Relaxed point defects in GaAlTe2 (P-6m2)

Each is one defect in a periodic cell, named by the atoms that it adds and removes. Nearby atoms may have rearranged, and its site needn't be the most stable one. Unless it was free, the lattice is the bulk crystal's, which may come from another functional.

One Ga vacancy (Al14Ga13Te28, charge +1), loosely relaxed in r2SCAN+rVV10:
55
Lattice="8.1522 7.06 0 -2.0381 10.5901 0 0 0 17.1422" pbc="T T T"
Ga 1.984 3.417 1.249
Ga 2.046 10.499 1.209
Ga 4.031 6.917 1.287
Ga 6.046 10.477 1.331
Ga -0.045 6.985 1.492
Ga 4.1 14.04 1.483
Te -0.332 11.403 1.911
Te 6.311 7.938 2.052
Te -0.039 4.537 2.566
Te 3.974 4.564 2.579
Te 2.071 8.184 2.551
Te 3.986 11.618 2.598
Te 6.087 15.199 2.702
Te 0.012 0.062 5.871
Te 2.04 3.568 5.906
Te 0.012 7.101 5.909
Te 4.097 7.108 5.875
Te 2.037 10.634 5.897
Te 6.118 10.619 5.895
Te 4.095 14.162 5.905
Al 6.145 5.94 7.147
Al 0.014 2.39 7.171
Al 2.079 5.927 7.156
Al 4.085 9.45 7.158
Al -0.003 9.465 7.152
Al 2.054 12.988 7.157
Al 6.133 12.968 7.153
Al 0.023 2.383 9.733
Al 2.064 5.92 9.726
Al 6.14 5.925 9.714
Al 4.102 9.446 9.726
Al 0.014 9.451 9.721
Al 2.065 12.987 9.727
Al 6.139 12.971 9.723
Te 0.01 0.033 10.998
Te 2.052 3.568 10.995
Te 0.01 7.1 10.981
Te 4.095 7.098 10.993
Te 2.048 10.631 10.979
Te 6.128 10.624 10.998
Te 4.101 14.166 10.982
Te 4.12 4.699 14.768
Te -0.041 4.801 14.83
Te 2.008 8.235 14.771
Te 4.101 11.875 14.756
Te -0.109 11.766 14.876
Te 6.21 8.227 14.971
Te 6.104 15.585 15.354
Ga 2.07 10.628 15.921
Ga 2.058 3.578 15.966
Ga 4.062 7.053 15.993
Ga 6.083 10.644 16.027
Ga 0.043 7.087 16.185
Ga 4.051 14.122 16.192
Ga 0.06 0.281 16.79

One Ga vacancy (Al14Ga13Te28, charge -1), relaxed in r2SCAN+rVV10:
55
Lattice="8.1522 7.06 0 -2.0381 10.5901 0 0 0 17.1422" pbc="T T T"
Ga 2 3.56 1.153
Ga 0.014 7.034 1.193
Ga 4.032 7.055 1.234
Ga 2.066 10.587 1.166
Ga 6.065 10.599 1.233
Ga 4.04 14.078 1.181
Te -0.219 11.646 2.004
Te 6.078 15.502 2.04
Te 6.201 8.16 2.191
Te -0.037 4.706 2.485
Te 4.024 4.674 2.458
Te 2.002 8.264 2.484
Te 4.027 11.776 2.513
Te 0.007 0.015 5.961
Te 2.043 3.538 6.006
Te -0.003 7.081 6.007
Te 4.085 7.075 6
Te 2.03 10.61 6.005
Te 6.121 10.598 5.999
Te 4.091 14.142 5.997
Al 0.012 2.349 7.27
Al 2.051 5.898 7.274
Al 6.143 5.906 7.268
Al -0.004 9.436 7.277
Al 4.085 9.429 7.268
Al 2.061 12.963 7.275
Al 6.127 12.951 7.278
Al 0.014 2.352 9.833
Al 2.055 5.899 9.84
Al 6.141 5.905 9.833
Al 0.001 9.436 9.84
Al 4.085 9.427 9.831
Al 2.062 12.966 9.838
Al 6.13 12.953 9.84
Te 0.003 0.018 11.137
Te 2.042 3.539 11.105
Te 0.004 7.08 11.11
Te 4.092 7.078 11.111
Te 2.039 10.612 11.106
Te 6.12 10.592 11.105
Te 4.092 14.144 11.117
Te -0.035 4.697 14.608
Te 4.07 4.699 14.621
Te 2.067 8.231 14.614
Te 4.085 11.744 14.573
Te -0.13 11.655 14.95
Te 6.126 15.457 14.989
Te 6.282 8.122 15.069
Ga 2.034 3.544 15.867
Ga 0.057 7.022 15.906
Ga 4.048 7.028 15.948
Ga 2.095 10.581 15.886
Ga 6.098 10.62 15.941
Ga 4.069 14.066 15.887
Ga -1.973 10.54 17.036

One Ga vacancy (Al14Ga13Te28, charge -3), relaxed in r2SCAN+rVV10:
55
Lattice="8.1522 7.06 0 -2.0381 10.5901 0 0 0 17.1422" pbc="T T T"
Ga 2.071 3.458 1.187
Ga -0.087 7.054 1.195
Ga 4.094 7.1 1.193
Ga 6.092 10.517 1.199
Ga 2.01 10.627 1.188
Ga 4.115 14.124 1.196
Te -0.071 11.713 2.346
Te -0.004 4.668 2.402
Te 4.066 4.721 2.418
Te 1.98 8.235 2.399
Te 6.12 8.199 2.402
Te 4.071 11.763 2.442
Te 6.083 15.356 2.368
Te 0.011 0.017 5.99
Te 2.05 3.541 5.99
Te 0.007 7.075 5.989
Te 4.083 7.076 5.992
Te 2.045 10.602 5.992
Te 6.125 10.603 5.996
Te 4.084 14.137 5.993
Al 0.023 2.367 7.273
Al 2.053 5.894 7.275
Al 6.132 5.9 7.27
Al 0.016 9.425 7.273
Al 4.093 9.425 7.273
Al 2.056 12.955 7.273
Al 6.132 12.958 7.272
Al 0.023 2.367 9.838
Al 2.057 5.894 9.839
Al 6.13 5.898 9.836
Al 0.018 9.425 9.839
Al 4.095 9.426 9.839
Al 2.056 12.961 9.838
Al 6.132 12.957 9.837
Te 0.009 0.015 11.116
Te 2.049 3.543 11.126
Te 0.007 7.073 11.12
Te 4.087 7.076 11.12
Te 2.047 10.609 11.116
Te 6.127 10.604 11.116
Te 4.087 14.137 11.118
Te 4.075 11.764 14.647
Te -0.001 4.672 14.684
Te 4.068 4.724 14.663
Te 1.984 8.23 14.684
Te 6.119 8.205 14.686
Te -0.066 11.719 14.729
Te 6.086 15.347 14.719
Ga 2.074 3.464 15.897
Ga -0.08 7.054 15.904
Ga 4.095 7.1 15.899
Ga 6.097 10.523 15.899
Ga 2.012 10.626 15.891
Ga 4.112 14.125 15.898
Ga -0.001 0.003 17.076

One Ga vacancy (Al14Ga13Te28, charge -2, atomic moments summing to 0.6 μB), relaxed in r2SCAN+rVV10:
55
Lattice="8.1522 7.06 0 -2.0381 10.5901 0 0 0 17.1422" pbc="T T T"
Ga 2.049 3.513 1.191
Ga -0.023 7.03 1.192
Ga 4.047 7.063 1.191
Ga 2.056 10.597 1.188
Ga 6.08 10.578 1.201
Ga 4.068 14.08 1.195
Te 6.183 8.162 2.215
Te -0.126 11.674 2.176
Te 6.083 15.417 2.184
Te -0.018 4.681 2.453
Te 4.058 4.704 2.453
Te 2 8.238 2.451
Te 4.058 11.757 2.5
Te 0.011 0.018 5.969
Te 2.052 3.542 5.996
Te 0.005 7.081 5.994
Te 4.091 7.079 5.992
Te 2.04 10.61 5.996
Te 6.126 10.599 5.997
Te 4.093 14.144 5.992
Al 0.022 2.358 7.269
Al 2.057 5.9 7.268
Al 6.143 5.907 7.268
Al 0.007 9.434 7.271
Al 4.091 9.43 7.27
Al 2.065 12.962 7.271
Al 6.133 12.956 7.271
Al 0.022 2.359 9.833
Al 2.059 5.901 9.835
Al 6.141 5.905 9.834
Al 0.009 9.434 9.836
Al 4.093 9.43 9.834
Al 2.063 12.967 9.835
Al 6.134 12.957 9.835
Te 0.009 0.019 11.131
Te 2.048 3.545 11.11
Te 0.007 7.08 11.11
Te 4.092 7.08 11.113
Te 2.042 10.614 11.106
Te 6.127 10.6 11.109
Te 4.095 14.144 11.115
Te -0.019 4.68 14.638
Te 4.059 4.703 14.639
Te 2.001 8.24 14.643
Te 4.064 11.758 14.592
Te 6.183 8.172 14.88
Te -0.121 11.683 14.901
Te 6.089 15.411 14.901
Ga 2.048 3.517 15.903
Ga -0.018 7.027 15.904
Ga 4.048 7.063 15.903
Ga 2.057 10.602 15.901
Ga 6.082 10.585 15.905
Ga 4.07 14.08 15.899
Ga -2.024 10.568 17.097

One Al vacancy (Al13Ga14Te28, charge -1), relaxed in r2SCAN+rVV10:
55
Lattice="8.1522 7.06 0 -2.0381 10.5901 0 0 0 17.1422" pbc="T T T"
Ga 2.014 3.511 1.229
Ga -0.009 7.03 1.231
Ga 4.083 7.049 1.229
Ga 8.147 7.062 1.232
Ga 2.022 10.585 1.23
Ga 6.123 10.566 1.236
Ga 4.068 14.105 1.231
Te -0.02 4.69 2.523
Te 4.044 4.69 2.485
Te 2.02 8.224 2.475
Te 6.1 8.224 2.519
Te 4.065 11.746 2.486
Te -0.022 11.76 2.514
Te 6.098 15.295 2.485
Te 4.074 14.138 5.926
Te -0.009 7.084 5.995
Te 4.076 7.055 6.015
Te 2.052 10.635 5.983
Te -0.002 0.231 6.536
Te 1.864 3.421 6.543
Te 6.279 10.514 6.469
Al 6.085 5.824 7.328
Al 2.037 5.959 7.333
Al 0.08 9.399 7.325
Al 4.03 9.413 7.303
Al 2.135 12.953 7.327
Al 6.089 13.024 7.301
Al 0.042 2.342 8.613
Al 6.102 5.82 9.885
Al 2.053 5.944 9.879
Al 0.095 9.391 9.879
Al 4.043 9.401 9.853
Al 2.143 12.946 9.876
Al 6.106 13.023 9.862
Te 0.02 0.216 10.69
Te 1.886 3.414 10.693
Te 6.317 10.494 10.666
Te -0.001 7.069 11.198
Te 4.09 7.064 11.179
Te 2.082 10.619 11.206
Te 4.095 14.118 11.263
Te -0.023 4.685 14.655
Te 4.044 4.686 14.684
Te 2.02 8.223 14.704
Te 6.104 8.225 14.66
Te 4.07 11.744 14.691
Te -0.023 11.758 14.654
Te 6.097 15.296 14.691
Ga 2.014 3.507 15.94
Ga -0.01 7.027 15.942
Ga 4.086 7.045 15.94
Ga 8.151 7.063 15.943
Ga 2.022 10.587 15.942
Ga 6.123 10.564 15.947
Ga 4.067 14.104 15.942

One Te vacancy (Al14Ga14Te27, charge +2), relaxed in r2SCAN+rVV10:
55
Lattice="8.1522 7.06 0 -2.0381 10.5901 0 0 0 17.1422" pbc="T T T"
Ga 2.017 3.961 1.05
Ga 7.761 6.817 1.07
Ga 2.429 10.359 1.076
Ga 4.033 7.04 1.245
Ga -0.031 7.08 1.209
Ga 6.134 10.567 1.205
Ga 4.039 14.094 1.191
Te 4.037 4.648 2.54
Te -0.006 4.674 2.536
Te 6.097 8.216 2.535
Te 4.068 11.775 2.535
Te 6.075 15.283 2.539
Te 1.974 8.247 2.56
Te 2.049 3.536 6.04
Te 0.016 7.078 6.046
Te 4.09 7.072 6.048
Te -2.012 10.608 6.034
Te 2.043 10.61 6.037
Te 6.128 10.603 6.042
Te 4.086 14.133 6.049
Al 0.022 2.363 7.313
Al 2.061 5.889 7.312
Al 6.146 5.903 7.31
Al 0.023 9.43 7.318
Al 4.09 9.43 7.308
Al 2.055 12.953 7.315
Al 6.138 12.955 7.309
Al 0.021 2.367 9.877
Al 2.059 5.895 9.876
Al 6.14 5.902 9.876
Al 0.02 9.429 9.881
Al 4.097 9.43 9.873
Al 2.058 12.954 9.877
Al 6.137 12.956 9.872
Te 2.051 3.543 11.143
Te 0.013 7.074 11.139
Te 4.089 7.078 11.135
Te 2.051 10.605 11.146
Te 6.126 10.605 11.14
Te 4.09 14.137 11.133
Te 0.014 0.021 11.152
Te -0.058 4.711 14.615
Te 4.081 4.718 14.626
Te 2.008 8.198 14.648
Te 6.056 8.241 14.647
Te 4.074 11.763 14.624
Te 6.091 15.267 14.623
Te -0.026 11.754 14.684
Ga 2.021 3.556 15.793
Ga 8.114 7.036 15.813
Ga 2.052 10.567 15.819
Ga -0.026 7.042 15.911
Ga 4.056 7.044 15.93
Ga 6.104 10.584 15.912
Ga 4.066 14.102 15.896

One Te vacancy (Al14Ga14Te27, charge -2), loosely relaxed in r2SCAN+rVV10:
55
Lattice="8.1522 7.06 0 -2.0381 10.5901 0 0 0 17.1422" pbc="T T T"
Ga 1.621 3.082 1.241
Ga 4.053 6.917 1.26
Ga -0.039 7.04 1.281
Ga 5.891 10.517 1.338
Ga 1.46 10.556 1.266
Ga -1.084 11.155 1.283
Ga 4.063 14.15 1.282
Te 3.834 4.481 2.377
Te 6.205 8.096 2.356
Te 3.773 11.755 2.427
Te 6.151 15.474 2.407
Te -0.175 4.675 2.49
Te 2.043 8.177 2.47
Te 0.032 0.031 5.979
Te 2.051 3.534 5.995
Te 0.01 7.082 5.987
Te 4.095 7.075 5.968
Te 2.038 10.609 5.993
Te 6.124 10.605 5.981
Te 4.091 14.137 5.97
Al 2.064 5.905 7.246
Al 6.146 5.901 7.24
Al 4.099 9.423 7.246
Al 0.016 2.371 7.269
Al 0.019 9.427 7.273
Al 2.07 12.962 7.264
Al 6.132 12.958 7.256
Al 0.023 2.365 9.828
Al 2.07 5.906 9.809
Al 6.14 5.895 9.806
Al 0.024 9.427 9.833
Al 4.111 9.419 9.807
Al 2.073 12.963 9.829
Al 6.137 12.955 9.821
Te 0.005 0.009 11.1
Te 2.055 3.56 11.086
Te 0.02 7.07 11.097
Te 4.1 7.074 11.096
Te 2.07 10.602 11.087
Te 6.128 10.601 11.1
Te 4.101 14.141 11.107
Te 0.054 11.791 14.474
Te -0.074 4.702 14.707
Te 4.068 4.686 14.691
Te 2.047 8.196 14.669
Te 4.095 11.776 14.696
Te 6.163 8.213 14.841
Te 6.135 15.372 14.808
Ga 2.003 3.47 15.947
Ga 0.031 7.043 15.985
Ga 4.075 7.016 15.977
Ga 2.013 10.601 15.969
Ga 6.075 10.599 16.045
Ga 4.086 14.126 15.986
Ga -1.818 10.698 16.086

One Te vacancy (Al14Ga14Te27, charge -1, atomic moments summing to 0.6 μB), relaxed in r2SCAN+rVV10:
55
Lattice="8.1522 7.06 0 -2.0381 10.5901 0 0 0 17.1422" pbc="T T T"
Ga 1.756 3.093 1.215
Ga 4.069 6.938 1.26
Ga 0.019 7.014 1.28
Ga 5.947 10.518 1.314
Ga 1.519 10.65 1.269
Ga -1.264 11.042 1.261
Ga 4.09 14.181 1.282
Te 3.866 4.495 2.412
Te 6.252 8.098 2.375
Te 3.843 11.776 2.432
Te 6.216 15.467 2.416
Te -0.098 4.616 2.486
Te 2.052 8.226 2.476
Te 0.028 0.035 5.991
Te 2.047 3.537 6.004
Te 0.009 7.083 5.991
Te 4.095 7.08 5.973
Te 2.037 10.615 5.996
Te 6.122 10.609 5.985
Te 4.09 14.144 5.98
Al 2.064 5.909 7.248
Al 6.142 5.906 7.248
Al 4.097 9.429 7.249
Al 0.011 2.377 7.276
Al 0.019 9.431 7.274
Al 2.068 12.967 7.267
Al 6.132 12.961 7.26
Al 0.015 2.374 9.836
Al 2.066 5.914 9.811
Al 6.131 5.899 9.812
Al 0.024 9.431 9.833
Al 4.108 9.425 9.812
Al 2.071 12.967 9.829
Al 6.138 12.962 9.825
Te 0.003 0.013 11.094
Te 2.053 3.565 11.082
Te 0.018 7.077 11.1
Te 4.093 7.081 11.1
Te 2.067 10.607 11.087
Te 6.12 10.612 11.107
Te 4.098 14.143 11.106
Te 0.007 11.771 14.443
Te -0.072 4.679 14.72
Te 4.037 4.676 14.713
Te 2.025 8.219 14.714
Te 4.047 11.775 14.749
Te 6.131 8.198 14.802
Te 6.126 15.329 14.778
Ga 1.99 3.418 15.909
Ga 1.935 10.625 15.943
Ga 0.015 7.022 15.99
Ga 4.058 7.017 15.979
Ga 6.061 10.572 16.026
Ga -1.874 10.661 16.019
Ga 4.077 14.143 15.994

One interstitial Ga atom (Al14Ga15Te28, charge +3), relaxed in r2SCAN+rVV10:
57
Lattice="8.1522 7.06 0 -2.0381 10.5901 0 0 0 17.1422" pbc="T T T"
Ga 2.014 10.603 0.754
Ga 2.041 3.648 1.193
Ga -0.121 7.016 1.172
Ga 4.178 7.062 1.197
Ga 6.196 10.515 1.162
Ga 4.006 14.217 1.182
Ga 6.063 17.567 1.186
Te 1.999 8.343 2.24
Te 3.974 11.704 2.241
Te 0.072 11.727 2.277
Te -0.031 4.717 2.503
Te 4.043 4.753 2.52
Te 6.148 8.24 2.514
Te 6.054 15.266 2.499
Ga 2.041 10.568 3.909
Te 0.017 0.028 6.014
Te 2.044 3.551 6.037
Te 0 7.066 6.031
Te 4.069 7.071 6.015
Te 6.136 10.595 6.022
Te 4.101 14.113 6.018
Te 2.05 10.598 6.567
Al 0.031 2.364 7.333
Al 2.045 5.91 7.334
Al 6.134 5.892 7.282
Al 6.129 12.93 7.331
Al -0.183 9.308 7.414
Al 4.3 9.302 7.414
Al 2.06 13.185 7.415
Al 0.023 2.367 9.901
Al 2.051 5.904 9.903
Al 6.137 5.893 9.857
Al 6.129 12.943 9.901
Al -0.026 9.403 9.967
Al 4.141 9.396 9.968
Al 2.058 13.007 9.971
Te 2.051 10.603 11.113
Te 2.032 3.562 11.182
Te 4.098 7.036 11.168
Te -0.001 7.053 11.184
Te 8.133 7.08 11.168
Te 6.148 10.607 11.188
Te 4.112 14.158 11.171
Te 2.023 8.155 14.536
Te -0.102 11.824 14.528
Te 4.125 11.819 14.525
Te -0.018 4.716 14.677
Te 4.05 4.711 14.683
Te 6.081 8.229 14.663
Te 6.091 15.309 14.675
Ga 2.02 10.6 15.511
Ga 0.01 0.021 15.883
Ga 2.027 3.508 15.893
Ga 0.007 7.082 15.872
Ga 4.051 7.077 15.897
Ga 6.084 10.595 15.863
Ga 4.062 14.096 15.88

One interstitial Ga atom (Al14Ga15Te28, charge -1), loosely relaxed in r2SCAN+rVV10:
57
Lattice="8.1522 7.06 0 -2.0381 10.5901 0 0 0 17.1422" pbc="T T T"
Ga 0.001 0.06 1.214
Ga 2.028 3.573 1.216
Ga 0.009 7.093 1.216
Ga 4.069 7.118 1.214
Ga 2.025 10.635 1.212
Ga 6.121 10.644 1.216
Ga 4.078 14.168 1.215
Te -0.011 4.745 2.498
Te 4.06 4.76 2.461
Te 2.023 8.296 2.484
Te 6.096 8.29 2.477
Te -0.011 11.818 2.491
Te 4.056 11.809 2.467
Te 6.114 15.352 2.462
Te 4.143 14.14 5.829
Te 0.006 6.96 5.885
Te 4.061 7.016 6.035
Te 8.058 7.05 5.96
Te 6.142 10.592 6.034
Te 2.125 3.507 6.053
Te 1.992 10.493 6.254
Al 0.061 2.323 7.284
Al 6.116 5.792 7.286
Al 2.013 5.877 7.286
Al -0.338 9.165 7.315
Al 4.17 9.366 7.308
Al 2.25 12.971 7.304
Al 6.081 13.011 7.286
Ga 0.325 11.52 8.569
Al -0.337 9.164 9.826
Al 4.171 9.366 9.829
Al 2.248 12.97 9.835
Al 0.06 2.321 9.852
Al 6.115 5.792 9.851
Al 2.012 5.878 9.85
Al 6.083 13.009 9.852
Te 1.993 10.491 10.883
Te 2.122 3.508 11.083
Te 4.06 7.017 11.101
Te 6.142 10.592 11.105
Te 8.057 7.05 11.178
Te 0.006 6.96 11.254
Te 4.145 14.14 11.307
Te -0.011 4.744 14.641
Te -0.01 11.818 14.647
Te 4.06 4.761 14.675
Te 2.024 8.295 14.652
Te 6.095 8.291 14.66
Te 4.058 11.809 14.672
Te 6.112 15.351 14.675
Ga 0 0.06 15.923
Ga 2.03 3.573 15.924
Ga 0.009 7.094 15.92
Ga 4.07 7.119 15.924
Ga 2.026 10.634 15.925
Ga 6.121 10.643 15.924
Ga 4.077 14.168 15.924

One interstitial Ga atom (Al14Ga15Te28, charge -3), relaxed in r2SCAN+rVV10:
57
Lattice="8.1522 7.06 0 -2.0381 10.5901 0 0 0 17.1422" pbc="T T T"
Ga 2.107 3.692 1.417
Ga 8.065 7.04 1.416
Ga 0.018 7.123 1.403
Ga 4.145 7.121 1.421
Ga 2.173 10.553 1.394
Ga 6.195 10.636 1.371
Ga 4.158 14.14 1.387
Te 0.046 11.81 2.552
Te 0.007 4.778 2.694
Te 4.208 4.77 2.686
Te 2.055 8.216 2.701
Te 6.101 8.355 2.734
Te 4.164 11.805 2.662
Te 6.136 15.288 2.74
Te 4.017 7.021 5.835
Te 2.005 3.472 5.995
Te -0.095 7.002 5.97
Te 1.993 10.52 5.978
Te 6.085 10.548 5.982
Te 4.016 13.986 5.966
Te 6.054 17.587 6.032
Al 5.973 5.779 7.139
Al 2.016 5.89 7.172
Al 4.074 9.309 7.211
Al -0.041 2.315 7.267
Al -0.02 9.332 7.254
Al 1.99 12.856 7.277
Al 6.066 12.875 7.279
Al 5.878 5.734 9.646
Al 1.995 5.863 9.692
Al 4.021 9.334 9.745
Al -0.075 2.295 9.803
Al -0.047 9.308 9.788
Al 1.966 12.83 9.823
Al 6.049 12.854 9.829
Te 7.937 6.883 10.826
Te 1.971 3.534 10.998
Te 3.985 6.987 11.046
Te -0.056 6.971 11.052
Te 1.975 10.476 11.091
Te 6.035 10.499 11.088
Te 3.982 14.04 11.057
Te -0.368 11.67 13.148
Te 6.202 8.328 14.848
Te 0.105 4.816 14.87
Te 4.192 4.819 14.897
Te 2.115 8.3 14.879
Te 4.171 11.821 14.865
Te 6.179 15.418 14.857
Ga 0.163 11.908 15.587
Ga 0.158 0.149 16.142
Ga 2.153 3.626 16.141
Ga 0.054 7.158 16.103
Ga 4.196 7.177 16.124
Ga 2.116 10.664 16.125
Ga 6.234 10.668 16.074
Ga 4.201 14.195 16.095

One interstitial Ga atom (Al14Ga15Te28, charge +2, atomic moments summing to 0.6 μB), relaxed in r2SCAN+rVV10:
57
Lattice="8.1522 7.06 0 -2.0381 10.5901 0 0 0 17.1422" pbc="T T T"
Ga 2.018 10.592 0.841
Ga 2.027 3.625 1.103
Ga -0.102 7.024 1.122
Ga 4.131 7.046 1.116
Ga 8.076 6.993 1.098
Ga 6.168 10.529 1.11
Ga 4.022 14.2 1.107
Te 2 8.282 2.246
Te 4.017 11.743 2.238
Te -0.007 11.758 2.222
Te -0.03 4.709 2.427
Te 4.038 4.728 2.434
Te 6.112 8.225 2.431
Te 6.055 15.281 2.425
Ga 1.996 10.613 3.997
Te 2.067 3.546 6.073
Te 0.013 7.078 6.064
Te 4.084 7.073 6.061
Te -2.003 10.619 6.057
Te 6.14 10.601 6.064
Te 4.103 14.113 6.054
Te 2.067 10.595 6.75
Al 6.15 5.891 7.321
Al 0.042 2.372 7.363
Al 2.056 5.906 7.362
Al 6.141 12.943 7.359
Al -0.179 9.307 7.483
Al 4.32 9.297 7.482
Al 2.073 13.192 7.484
Al 0.025 2.373 9.932
Al 2.056 5.902 9.928
Al 6.144 5.899 9.898
Al 6.14 12.951 9.927
Al -0.043 9.4 10.02
Al 4.161 9.389 10.018
Al 2.066 13.031 10.024
Te 2.055 10.606 11.139
Te 2.025 3.571 11.223
Te 0.011 7.044 11.221
Te 4.096 7.028 11.208
Te 8.126 7.096 11.217
Te 6.157 10.622 11.226
Te 4.134 14.165 11.212
Te 2.01 8.177 14.518
Te -0.08 11.799 14.516
Te 4.103 11.792 14.517
Te -0.029 4.713 14.601
Te 4.053 4.705 14.592
Te 6.075 8.237 14.579
Te 6.096 15.293 14.595
Ga 2.02 10.59 15.587
Ga 2.023 3.526 15.815
Ga -0.005 7.066 15.832
Ga 4.054 7.064 15.822
Ga 8.133 7.063 15.806
Ga 6.097 10.585 15.819
Ga 4.063 14.106 15.815

One interstitial Ga atom (Al14Ga15Te28, charge -2, atomic moments summing to 0.5 μB), loosely relaxed in r2SCAN+rVV10:
57
Lattice="8.1522 7.06 0 -2.0381 10.5901 0 0 0 17.1422" pbc="T T T"
Ga 0.089 0.08 1.183
Ga 6.219 10.66 1.347
Ga 0.058 7.093 1.374
Ga 4.147 7.098 1.405
Ga 2.246 10.544 1.442
Ga 4.146 14.149 1.372
Ga 2.133 3.779 1.5
Te 0.101 11.833 2.51
Te 6.19 8.32 2.577
Te 6.174 15.38 2.571
Te -0.009 4.791 2.735
Te 4.252 4.796 2.738
Te 2.079 8.2 2.708
Te 4.218 11.827 2.674
Te 4.016 7.047 5.907
Te 2.002 3.473 6.002
Te -0.092 7.01 5.986
Te 1.99 10.531 5.983
Te 6.063 10.532 5.999
Te 4.029 14.008 5.964
Te 6.057 17.588 6.026
Al 5.995 5.787 7.16
Al 2.003 5.873 7.197
Al -0.046 2.31 7.264
Al -0.024 9.347 7.261
Al 4.042 9.346 7.263
Al 2 12.868 7.269
Al 6.065 12.873 7.281
Al 5.885 5.736 9.674
Al 1.974 5.86 9.738
Al -0.09 2.296 9.801
Al -0.047 9.318 9.801
Al 4.007 9.352 9.812
Al 1.97 12.841 9.822
Al 6.046 12.86 9.836
Te 7.94 6.895 10.834
Te 1.962 3.509 11.014
Te -0.067 6.982 11.08
Te 3.978 6.984 11.071
Te 1.955 10.501 11.12
Te 6.038 10.514 11.119
Te 3.98 14.042 11.074
Te -0.576 11.691 13.377
Te 0.096 4.752 14.818
Te 2.062 8.262 14.839
Te 6.086 8.303 14.838
Te 6.127 15.305 14.835
Te 4.135 4.776 14.859
Te 4.136 11.778 14.852
Ga 0.369 12.003 15.687
Ga -1.857 10.729 15.815
Ga 0.039 7.077 16.078
Ga 4.105 7.114 16.116
Ga 6.22 10.656 16.056
Ga 4.11 14.144 16.087
Ga 2.105 3.706 16.238
Ga 2.181 10.542 16.184

One interstitial Al atom (Al15Ga14Te28, charge +1), relaxed in r2SCAN+rVV10:
57
Lattice="8.1522 7.06 0 -2.0381 10.5901 0 0 0 17.1422" pbc="T T T"
Ga 2.018 3.522 1.176
Ga -0.018 7.057 1.178
Ga 4.056 7.062 1.178
Ga 8.138 7.066 1.174
Ga 2.016 10.596 1.175
Ga 6.093 10.591 1.178
Ga 4.06 14.118 1.178
Te -0.03 4.703 2.434
Te 4.044 4.706 2.428
Te 2.004 8.244 2.432
Te 6.086 8.239 2.434
Te -0.032 11.766 2.442
Te 4.043 11.769 2.439
Te 6.087 15.305 2.429
Te 0.017 7.013 5.924
Te 4.093 7.045 5.945
Te 6.075 10.609 5.947
Te 4.151 14.146 5.907
Te 0.006 0.017 6.018
Te 2.073 3.531 6.01
Te 2.06 10.588 6.052
Al -0.05 2.414 7.227
Al 0.005 9.306 7.231
Al 2.177 13.008 7.23
Al 2.076 5.907 7.255
Al 6.111 5.873 7.257
Al 4.123 9.361 7.266
Al 6.138 12.949 7.25
Al 0.044 11.785 8.521
Al -0.045 2.409 9.841
Al 2.074 5.913 9.82
Al 6.111 5.875 9.823
Al 0.005 9.316 9.839
Al 4.125 9.365 9.817
Al 2.165 13.005 9.843
Al 6.137 12.953 9.825
Te 2.059 10.59 11.026
Te 0.008 0.018 11.057
Te 2.069 3.536 11.061
Te 0.016 7.022 11.146
Te 4.093 7.048 11.134
Te 6.082 10.612 11.123
Te 4.145 14.145 11.163
Te -0.025 4.708 14.634
Te 4.042 4.701 14.64
Te 2.006 8.242 14.633
Te 6.085 8.236 14.64
Te -0.028 11.77 14.62
Te 4.042 11.766 14.643
Te 6.087 15.306 14.641
Ga 2.016 3.521 15.893
Ga -0.016 7.06 15.893
Ga 4.053 7.058 15.892
Ga 8.143 7.067 15.892
Ga 2.01 10.592 15.892
Ga 6.1 10.591 15.893
Ga 4.06 14.12 15.893

One interstitial Al atom (Al15Ga14Te28, charge -1), loosely relaxed in r2SCAN+rVV10:
57
Lattice="8.1522 7.06 0 -2.0381 10.5901 0 0 0 17.1422" pbc="T T T"
Ga 2.007 3.585 1.192
Ga -0.027 7.109 1.208
Ga 4.049 7.112 1.198
Ga 8.122 7.11 1.194
Ga 2.011 10.648 1.174
Ga 6.091 10.647 1.191
Ga 4.05 14.17 1.181
Te -0.038 11.818 2.446
Te 4.034 11.822 2.442
Te -0.039 4.753 2.467
Te 4.042 4.754 2.451
Te 2.003 8.311 2.451
Te 6.074 8.294 2.454
Te 6.068 15.349 2.457
Te 0.067 7.019 5.848
Te 6.03 10.567 5.936
Te 2.042 3.43 6.027
Te 4.031 6.989 5.954
Te 4.025 14.041 6.011
Te 6.022 17.56 5.971
Te 2.003 10.627 6.064
Al -0.077 2.316 7.162
Al 2.006 5.81 7.236
Al 6.177 12.982 7.155
Al 6.047 5.792 7.256
Al -0.071 9.342 7.255
Al 4.066 9.343 7.256
Al 0.532 12.125 7.976
Al 3.487 12.167 7.952
Al 0.096 2.265 9.698
Al 5.993 12.871 9.703
Al 1.963 5.906 9.806
Al 6.033 5.86 9.814
Al -0.043 9.409 9.787
Al 4.044 9.484 9.78
Al 2.018 12.855 10
Te 8.089 7.035 11.04
Te 6.131 10.547 10.99
Te 1.977 3.551 11.099
Te -0.098 7.018 11.063
Te 4.006 7.062 11.062
Te 4.074 14.117 11.132
Te 1.987 10.474 11.191
Te -0.039 4.766 14.631
Te 4.036 4.763 14.637
Te 1.994 8.285 14.645
Te 6.071 8.294 14.642
Te -0.044 11.826 14.644
Te 4.039 11.82 14.637
Te 6.084 15.355 14.642
Ga 2.007 3.59 15.902
Ga -0.027 7.108 15.915
Ga 4.046 7.114 15.907
Ga 8.121 7.112 15.907
Ga 2.01 10.641 15.891
Ga 6.095 10.648 15.902
Ga 4.051 14.174 15.893
